Relaxed structures: I-42d AgAlSe2(101) on P63/mmc InSe(0001)

3 cells of AgAlSe2(101) on 8 of InSe(0001), with [11-1] along [1-100]; the film is strained by +3.4% and −2.4% in the plane and −0.1% along its normal. The learned potential PET-MAD placed the film on the substrate, for up to three pairs of terminations. DFT then relaxed up to 6 Å on each side of the interface, with the rest of the substrate held and the rest of the film rigid, and the same atoms of each slab alone.

The interface (24 Ag, 24 Al, 48 In and 96 Se atoms), relaxed in r2SCAN+rVV10:
192
Lattice="0 6.9726 0 -16.1025 0 0 0 0 57.6" pbc="T T F"
Se -16.096 2.33 6.522
Se -12.07 2.33 6.522
Se -8.045 2.33 6.522
Se -4.019 2.33 6.522
Se -14.083 5.816 6.522
Se -10.058 5.816 6.522
Se -6.032 5.816 6.522
Se -2.006 5.816 6.522
In -14.084 1.17 7.792
In -10.058 1.17 7.792
In -6.033 1.17 7.792
In -2.007 1.17 7.792
In -16.097 4.656 7.792
In -12.071 4.656 7.792
In -8.045 4.656 7.792
In -4.02 4.656 7.792
In -14.09 1.162 10.59
In -10.064 1.162 10.59
In -6.038 1.162 10.59
In -2.013 1.162 10.59
In -12.077 4.648 10.59
In -8.051 4.648 10.59
In -4.026 4.648 10.59
In 0 4.648 10.59
Se -12.077 2.324 11.857
Se -8.051 2.324 11.857
Se -4.026 2.324 11.857
Se 0 2.324 11.857
Se -14.09 5.81 11.857
Se -10.064 5.81 11.857
Se -6.038 5.81 11.857
Se -2.013 5.81 11.857
Se -14.09 1.162 14.986
Se -10.064 1.162 14.986
Se -6.038 1.162 14.986
Se -2.013 1.162 14.986
Se -12.077 4.648 14.986
Se -8.051 4.648 14.986
Se -4.026 4.648 14.986
Se 0 4.648 14.986
In -12.077 2.324 16.254
In -8.051 2.324 16.254
In -4.026 2.324 16.254
In 0 2.324 16.254
In -14.09 5.81 16.254
In -10.064 5.81 16.254
In -6.038 5.81 16.254
In -2.013 5.81 16.254
In -12.077 2.324 19.045
In -8.051 2.324 19.045
In -4.026 2.324 19.045
In 0 2.324 19.045
In -14.09 5.81 19.045
In -10.064 5.81 19.045
In -6.038 5.81 19.045
In -2.013 5.81 19.045
Se -14.09 1.162 20.313
Se -10.064 1.162 20.313
Se -6.038 1.162 20.313
Se -2.013 1.162 20.313
Se -12.077 4.648 20.313
Se -8.051 4.648 20.313
Se -4.026 4.648 20.313
Se 0 4.648 20.313
Se -12.077 2.324 23.442
Se -8.051 2.324 23.442
Se -4.026 2.324 23.442
Se 0 2.324 23.442
Se -14.09 5.81 23.442
Se -10.064 5.81 23.442
Se -6.038 5.81 23.442
Se -2.013 5.81 23.442
In -14.094 1.167 24.698
In -10.066 1.165 24.732
In -6.045 1.162 24.711
In -2.001 1.157 24.686
In -12.075 4.647 24.683
In -8.046 4.646 24.701
In -0.002 4.648 24.733
In -4.03 4.653 24.704
In -12.061 4.649 27.442
In -6.031 1.133 27.506
In -14.105 1.186 27.474
In -1.96 1.152 27.451
In -16.085 4.635 27.55
In -4.059 4.646 27.486
In -8.027 4.654 27.487
In -10.085 1.154 27.551
Se -3.972 2.289 28.675
Se -14.031 5.835 28.721
Se -10.055 5.762 28.746
Se -16.1 2.304 28.811
Se -8.042 2.339 28.801
Se -12.117 2.356 28.762
Se -6.043 5.807 28.812
Se -2.052 5.811 28.756
Ag -7.747 3.299 31.486
Se -10.402 0.769 31.582
Se -5.222 3.182 31.57
Se -15.823 5.372 31.581
Ag -2.156 5.918 31.743
Ag -12.796 1.359 31.873
Ag -6.179 1.173 32.826
Ag -11.531 5.807 32.836
Ag -0.85 3.478 32.858
Se -14.879 1.71 33.213
Se -9.495 4.038 33.208
Se -4.145 6.384 33.21
Al -9.991 1.716 33.683
Al -4.702 4.055 33.66
Al -15.371 6.335 33.656
Se -8.036 0.49 34.45
Se -2.735 2.821 34.427
Se -13.408 5.126 34.434
Al -2.955 0.497 34.995
Al -13.686 2.807 34.999
Al -8.324 5.144 34.993
Se -11.594 1.743 35.477
Se -6.244 4.087 35.489
Se -0.858 6.41 35.464
Ag -1.235 3.934 36.319
Ag -11.961 6.254 36.345
Ag -6.586 1.621 36.355
Se -4.322 0.446 36.967
Se -15.057 2.77 36.967
Se -9.69 5.094 36.967
Ag -15.706 0.293 37.641
Ag -10.338 2.617 37.641
Ag -4.971 4.941 37.641
Se -8.166 1.336 38.463
Se -2.799 3.661 38.463
Se -13.534 5.985 38.463
Al -3.35 1.381 38.942
Al -14.085 3.705 38.942
Al -8.717 6.03 38.942
Se -1.395 0.122 39.585
Se -12.131 2.446 39.585
Se -6.763 4.77 39.585
Al -12.43 0.159 40.243
Al -7.063 2.483 40.243
Al -1.695 4.808 40.243
Se -4.973 1.377 40.699
Se -15.708 3.701 40.699
Se -10.341 6.025 40.699
Ag -0.011 1.228 41.563
Ag -10.746 3.552 41.563
Ag -5.378 5.877 41.563
Se -13.812 0.075 42.199
Se -8.445 2.399 42.199
Se -3.078 4.723 42.199
Ag -3.726 2.246 42.873
Ag -14.461 4.57 42.873
Ag -9.093 6.894 42.873
Se -1.554 0.965 43.695
Se -12.289 3.29 43.695
Se -6.922 5.614 43.695
Al -12.84 1.01 44.174
Al -7.472 3.334 44.174
Al -2.105 5.659 44.174
Se -5.518 2.075 44.817
Se -0.151 4.399 44.817
Se -10.886 6.723 44.817
Al -0.45 2.112 45.475
Al -11.185 4.436 45.475
Al -5.818 6.761 45.475
Se -14.463 1.006 45.931
Se -9.096 3.33 45.931
Se -3.728 5.654 45.931
Ag -9.465 0.855 46.808
Ag -4.097 3.18 46.808
Ag -14.832 5.504 46.808
Se -1.818 2.019 47.431
Se -12.553 4.343 47.431
Se -7.185 6.667 47.431
Ag -13.501 1.946 48.214
Ag -8.133 4.27 48.214
Ag -2.766 6.594 48.214
Se -11.204 0.71 48.786
Se -5.836 3.034 48.786
Se -0.469 5.358 48.786
Al -6.283 0.706 49.43
Al -0.915 3.03 49.43
Al -11.65 5.355 49.43
Al -9.576 1.936 49.954
Al -4.209 4.26 49.954
Al -14.944 6.584 49.954
Se -15.069 1.924 50.311
Se -9.702 4.248 50.311
Se -4.334 6.573 50.311
Se -7.948 0.766 51.088
Se -2.58 3.09 51.088
Se -13.315 5.414 51.088

The strained slab of I-42d AgAlSe2(101) alone (24 Ag, 24 Al and 48 Se atoms), relaxed in r2SCAN+rVV10:
96
Lattice="0 6.9726 0 -16.1025 0 0 0 0 33.6" pbc="T T F"
Se -10.469 0.804 6.995
Se -5.103 3.126 6.995
Se -15.837 5.451 6.996
Ag -12.794 1.377 7.557
Ag -7.428 3.699 7.556
Ag -2.059 6.025 7.557
Ag -6.157 1.204 8.349
Ag -0.789 3.529 8.349
Ag -11.524 5.853 8.348
Se -14.914 1.715 8.792
Se -9.547 4.04 8.79
Se -4.179 6.363 8.791
Al -10.009 1.667 9.129
Al -4.642 3.991 9.127
Al -15.376 6.316 9.129
Se -8.045 0.465 9.926
Se -2.677 2.789 9.926
Se -13.411 5.114 9.927
Al -2.939 0.477 10.541
Al -13.674 2.802 10.541
Al -8.306 5.125 10.541
Se -11.572 1.736 10.985
Se -6.204 4.06 10.985
Se -0.837 6.384 10.985
Ag -6.615 1.601 11.853
Ag -1.248 3.924 11.852
Ag -11.983 6.25 11.854
Se -4.326 0.452 12.493
Se -15.061 2.776 12.493
Se -9.693 5.1 12.493
Ag -15.709 0.299 13.167
Ag -10.342 2.623 13.167
Ag -4.974 4.947 13.167
Se -8.17 1.343 13.989
Se -2.802 3.667 13.989
Se -13.537 5.991 13.989
Al -3.353 1.388 14.468
Al -14.088 3.712 14.468
Al -8.721 6.036 14.468
Se -1.399 0.128 15.111
Se -12.134 2.452 15.111
Se -6.766 4.777 15.111
Al -12.434 0.166 15.77
Al -7.066 2.49 15.77
Al -1.699 4.814 15.77
Se -4.976 1.383 16.225
Se -15.711 3.707 16.225
Se -10.344 6.031 16.225
Ag -0.014 1.235 17.089
Ag -10.749 3.559 17.089
Ag -5.382 5.883 17.089
Se -13.816 0.081 17.725
Se -8.448 2.405 17.725
Se -3.081 4.729 17.725
Ag -3.729 2.252 18.398
Ag -14.464 4.576 18.398
Ag -9.097 6.901 18.398
Se -1.558 0.972 19.221
Se -12.293 3.296 19.221
Se -6.925 5.62 19.221
Al -12.843 1.017 19.7
Al -7.476 3.341 19.7
Al -2.108 5.665 19.7
Se -5.521 2.081 20.343
Se -0.154 4.405 20.343
Se -10.889 6.73 20.343
Al -0.454 2.119 21.001
Al -11.189 4.443 21.001
Al -5.821 6.767 21.001
Se -14.466 1.012 21.457
Se -9.099 3.336 21.457
Se -3.732 5.66 21.457
Ag -9.468 0.862 22.334
Ag -4.101 3.186 22.334
Ag -14.836 5.51 22.334
Se -1.821 2.025 22.957
Se -12.556 4.349 22.957
Se -7.189 6.674 22.957
Ag -13.504 1.952 23.74
Ag -8.136 4.276 23.74
Ag -2.769 6.6 23.74
Se -11.207 0.716 24.312
Se -5.839 3.041 24.312
Se -0.472 5.365 24.312
Al -6.286 0.713 24.956
Al -0.919 3.037 24.956
Al -11.654 5.361 24.956
Al -9.58 1.942 25.48
Al -4.212 4.267 25.48
Al -14.947 6.591 25.48
Se -15.073 1.931 25.837
Se -9.705 4.255 25.837
Se -4.338 6.579 25.837
Se -7.951 0.772 26.614
Se -2.583 3.096 26.614
Se -13.319 5.42 26.614

The interface (24 Ag, 24 Al, 48 In and 96 Se atoms), relaxed in r2SCAN+rVV10:
192
Lattice="0 6.9726 0 -16.1025 0 0 0 0 60.48" pbc="T T F"
Se -16.096 2.33 7.852
Se -12.07 2.33 7.852
Se -8.045 2.33 7.852
Se -4.019 2.33 7.852
Se -14.083 5.816 7.852
Se -10.058 5.816 7.852
Se -6.032 5.816 7.852
Se -2.006 5.816 7.852
In -14.084 1.17 9.121
In -10.058 1.17 9.121
In -6.033 1.17 9.121
In -2.007 1.17 9.121
In -16.097 4.656 9.121
In -12.071 4.656 9.121
In -8.045 4.656 9.121
In -4.02 4.656 9.121
In -14.09 1.162 11.919
In -10.064 1.162 11.919
In -6.038 1.162 11.919
In -2.013 1.162 11.919
In -12.077 4.648 11.919
In -8.051 4.648 11.919
In -4.026 4.648 11.919
In 0 4.648 11.919
Se -12.077 2.324 13.187
Se -8.051 2.324 13.187
Se -4.026 2.324 13.187
Se 0 2.324 13.187
Se -14.09 5.81 13.187
Se -10.064 5.81 13.187
Se -6.038 5.81 13.187
Se -2.013 5.81 13.187
Se -14.09 1.162 16.316
Se -10.064 1.162 16.316
Se -6.038 1.162 16.316
Se -2.013 1.162 16.316
Se -12.077 4.648 16.316
Se -8.051 4.648 16.316
Se -4.026 4.648 16.316
Se 0 4.648 16.316
In -12.077 2.324 17.584
In -8.051 2.324 17.584
In -4.026 2.324 17.584
In 0 2.324 17.584
In -14.09 5.81 17.584
In -10.064 5.81 17.584
In -6.038 5.81 17.584
In -2.013 5.81 17.584
In -12.077 2.324 20.375
In -8.051 2.324 20.375
In -4.026 2.324 20.375
In 0 2.324 20.375
In -14.09 5.81 20.375
In -10.064 5.81 20.375
In -6.038 5.81 20.375
In -2.013 5.81 20.375
Se -14.09 1.162 21.642
Se -10.064 1.162 21.642
Se -6.038 1.162 21.642
Se -2.013 1.162 21.642
Se -12.077 4.648 21.642
Se -8.051 4.648 21.642
Se -4.026 4.648 21.642
Se 0 4.648 21.642
Se -12.077 2.324 24.771
Se -8.051 2.324 24.771
Se -4.026 2.324 24.771
Se 0 2.324 24.771
Se -14.09 5.81 24.771
Se -10.064 5.81 24.771
Se -6.038 5.81 24.771
Se -2.013 5.81 24.771
In -14.085 1.161 26.019
In -10.067 1.164 26.038
In -6.039 1.164 26.046
In -2.015 1.161 26.039
In -12.075 4.648 26.047
In -8.052 4.65 26.018
In -4.023 4.646 26.041
In -0.005 4.65 26.034
In -2.022 1.144 28.83
In -14.08 1.155 28.785
In -10.073 1.174 28.828
In -6.047 1.164 28.841
In -4.019 4.624 28.833
In -0.022 4.64 28.817
In -12.076 4.655 28.843
In -8.059 4.662 28.785
Se -16.078 2.299 30.051
Se -12.098 2.322 30.103
Se -4.028 2.305 30.119
Se -8.068 2.359 30.075
Se -14.118 5.813 30.063
Se -10.044 5.823 30.09
Se -6.043 5.788 30.066
Se -2.022 5.801 30.12
Se -6.884 0.771 33.047
Se -1.631 3.162 33.069
Se -12.241 5.405 33.053
Se -10.704 1.844 33.816
Se -5.343 4.177 33.785
Se -16.094 6.552 33.792
Al -1.744 1.119 34.117
Al -12.454 3.388 34.121
Al -7.076 5.727 34.124
Al -5.749 1.996 34.691
Al -0.404 4.356 34.673
Al -11.104 6.626 34.701
Se -14.489 3.043 35.229
Se -3.735 0.709 35.273
Se -9.081 5.353 35.273
Ag -14.872 0.471 35.942
Ag -9.512 2.787 35.942
Ag -4.159 5.108 35.928
Se -7.099 1.968 36.682
Se -1.735 4.302 36.679
Se -12.468 6.6 36.685
Ag -2.421 1.808 37.272
Ag -13.175 4.095 37.253
Ag -7.788 6.453 37.281
Se -0.237 0.57 38.158
Se -10.972 2.894 38.158
Se -5.604 5.218 38.158
Al -11.523 0.615 38.638
Al -6.155 2.939 38.638
Al -0.788 5.263 38.638
Se -4.201 1.679 39.28
Se -14.936 4.004 39.28
Se -9.569 6.328 39.28
Al -15.236 1.717 39.939
Al -9.868 4.041 39.939
Al -4.501 6.365 39.939
Se -13.146 0.61 40.395
Se -7.779 2.934 40.395
Se -2.411 5.259 40.395
Ag -8.184 0.462 41.259
Ag -2.817 2.786 41.259
Ag -13.552 5.11 41.259
Se -0.515 1.632 41.895
Se -11.251 3.956 41.895
Se -5.883 6.281 41.895
Ag -11.899 1.479 42.568
Ag -6.531 3.803 42.568
Ag -1.164 6.128 42.568
Se -9.727 0.199 43.39
Se -4.36 2.523 43.39
Se -15.095 4.847 43.39
Al -4.91 0.244 43.87
Al -15.645 2.568 43.87
Al -10.278 4.892 43.87
Se -13.691 1.308 44.512
Se -8.324 3.633 44.512
Se -2.956 5.957 44.512
Al -8.623 1.346 45.171
Al -3.256 3.67 45.171
Al -13.991 5.994 45.171
Se -6.534 0.239 45.627
Se -1.166 2.563 45.627
Se -11.901 4.887 45.627
Ag -1.572 0.091 46.491
Ag -12.307 2.415 46.491
Ag -6.939 4.739 46.491
Se -10.006 1.261 47.127
Se -4.638 3.585 47.127
Se -15.373 5.91 47.127
Ag -5.287 1.108 47.8
Ag -16.021 3.432 47.8
Ag -10.654 5.756 47.8
Se -13.859 2.194 48.62
Se -8.492 4.518 48.62
Se -3.124 6.842 48.62
Al -9.073 2.251 49.093
Al -3.705 4.575 49.093
Al -14.44 6.899 49.093
Se -7.117 0.969 49.707
Se -1.75 3.294 49.707
Se -12.485 5.618 49.707
Al -2.12 1.028 50.497
Al -12.855 3.352 50.497
Al -7.488 5.676 50.497
Se -10.773 2.073 50.793
Se -5.405 4.397 50.793
Se -0.038 6.722 50.793
Ag -5.202 1.732 51.284
Ag -15.937 4.056 51.284
Ag -10.57 6.38 51.284
Ag -14.903 1.472 52.062
Ag -9.536 3.796 52.062
Ag -4.168 6.12 52.062
Se -3.063 1.261 52.641
Se -13.798 3.585 52.641
Se -8.431 5.909 52.641

The strained slab of I-42d AgAlSe2(101) alone (24 Ag, 24 Al and 48 Se atoms), relaxed in r2SCAN+rVV10:
96
Lattice="0 6.9726 0 -16.1025 0 0 0 0 33.6" pbc="T T F"
Se -6.848 0.782 6.967
Se -1.478 3.107 6.967
Se -12.215 5.431 6.968
Se -10.701 1.888 7.822
Se -5.331 4.212 7.823
Se -16.065 6.537 7.821
Al -1.702 1.119 8.097
Al -12.438 3.443 8.095
Al -7.07 5.766 8.097
Al -5.754 2.002 8.648
Al -0.386 4.327 8.649
Al -11.121 6.65 8.649
Se -3.703 0.762 9.26
Se -14.438 3.086 9.259
Se -9.071 5.41 9.26
Ag -14.859 0.534 9.954
Ag -9.493 2.858 9.954
Ag -4.124 5.184 9.954
Se -7.097 1.962 10.658
Se -1.729 4.286 10.658
Se -12.465 6.61 10.658
Ag -2.399 1.812 11.3
Ag -13.135 4.135 11.298
Ag -7.767 6.46 11.299
Se -0.235 0.546 12.15
Se -10.97 2.87 12.15
Se -5.603 5.194 12.15
Al -11.521 0.591 12.629
Al -6.154 2.915 12.629
Al -0.786 5.239 12.629
Se -4.199 1.655 13.272
Se -14.934 3.979 13.272
Se -9.567 6.304 13.272
Al -15.234 1.693 13.93
Al -9.867 4.017 13.93
Al -4.499 6.341 13.93
Se -13.144 0.586 14.386
Se -7.777 2.91 14.386
Se -2.409 5.234 14.386
Ag -8.182 0.437 15.25
Ag -2.815 2.762 15.25
Ag -13.55 5.086 15.25
Se -0.514 1.608 15.886
Se -11.249 3.932 15.886
Se -5.881 6.256 15.886
Ag -11.897 1.455 16.559
Ag -6.53 3.779 16.559
Ag -1.162 6.103 16.559
Se -9.725 0.175 17.382
Se -4.358 2.499 17.382
Se -15.093 4.823 17.382
Al -4.909 0.219 17.861
Al -15.644 2.544 17.861
Al -10.276 4.868 17.861
Se -13.69 1.284 18.504
Se -8.322 3.608 18.504
Se -2.955 5.932 18.504
Al -8.622 1.321 19.162
Al -3.254 3.646 19.162
Al -13.989 5.97 19.162
Se -6.532 0.215 19.618
Se -1.164 2.539 19.618
Se -11.899 4.863 19.618
Ag -1.57 0.066 20.482
Ag -12.305 2.39 20.482
Ag -6.937 4.715 20.482
Se -10.004 1.237 21.118
Se -4.636 3.561 21.118
Se -15.371 5.885 21.118
Ag -5.285 1.084 21.791
Ag -16.02 3.408 21.791
Ag -10.652 5.732 21.791
Se -13.858 2.169 22.611
Se -8.49 4.494 22.611
Se -3.123 6.818 22.611
Al -9.071 2.227 23.084
Al -3.704 4.551 23.084
Al -14.439 6.875 23.084
Se -7.115 0.945 23.699
Se -1.748 3.269 23.699
Se -12.483 5.594 23.699
Al -2.119 1.004 24.488
Al -12.854 3.328 24.488
Al -7.486 5.652 24.488
Se -10.771 2.049 24.784
Se -5.404 4.373 24.784
Se -0.036 6.697 24.784
Ag -5.201 1.707 25.276
Ag -15.936 4.032 25.276
Ag -10.568 6.356 25.276
Ag -14.902 1.447 26.053
Ag -9.534 3.771 26.053
Ag -4.167 6.096 26.053
Se -3.061 1.237 26.633
Se -13.796 3.561 26.633
Se -8.429 5.885 26.633
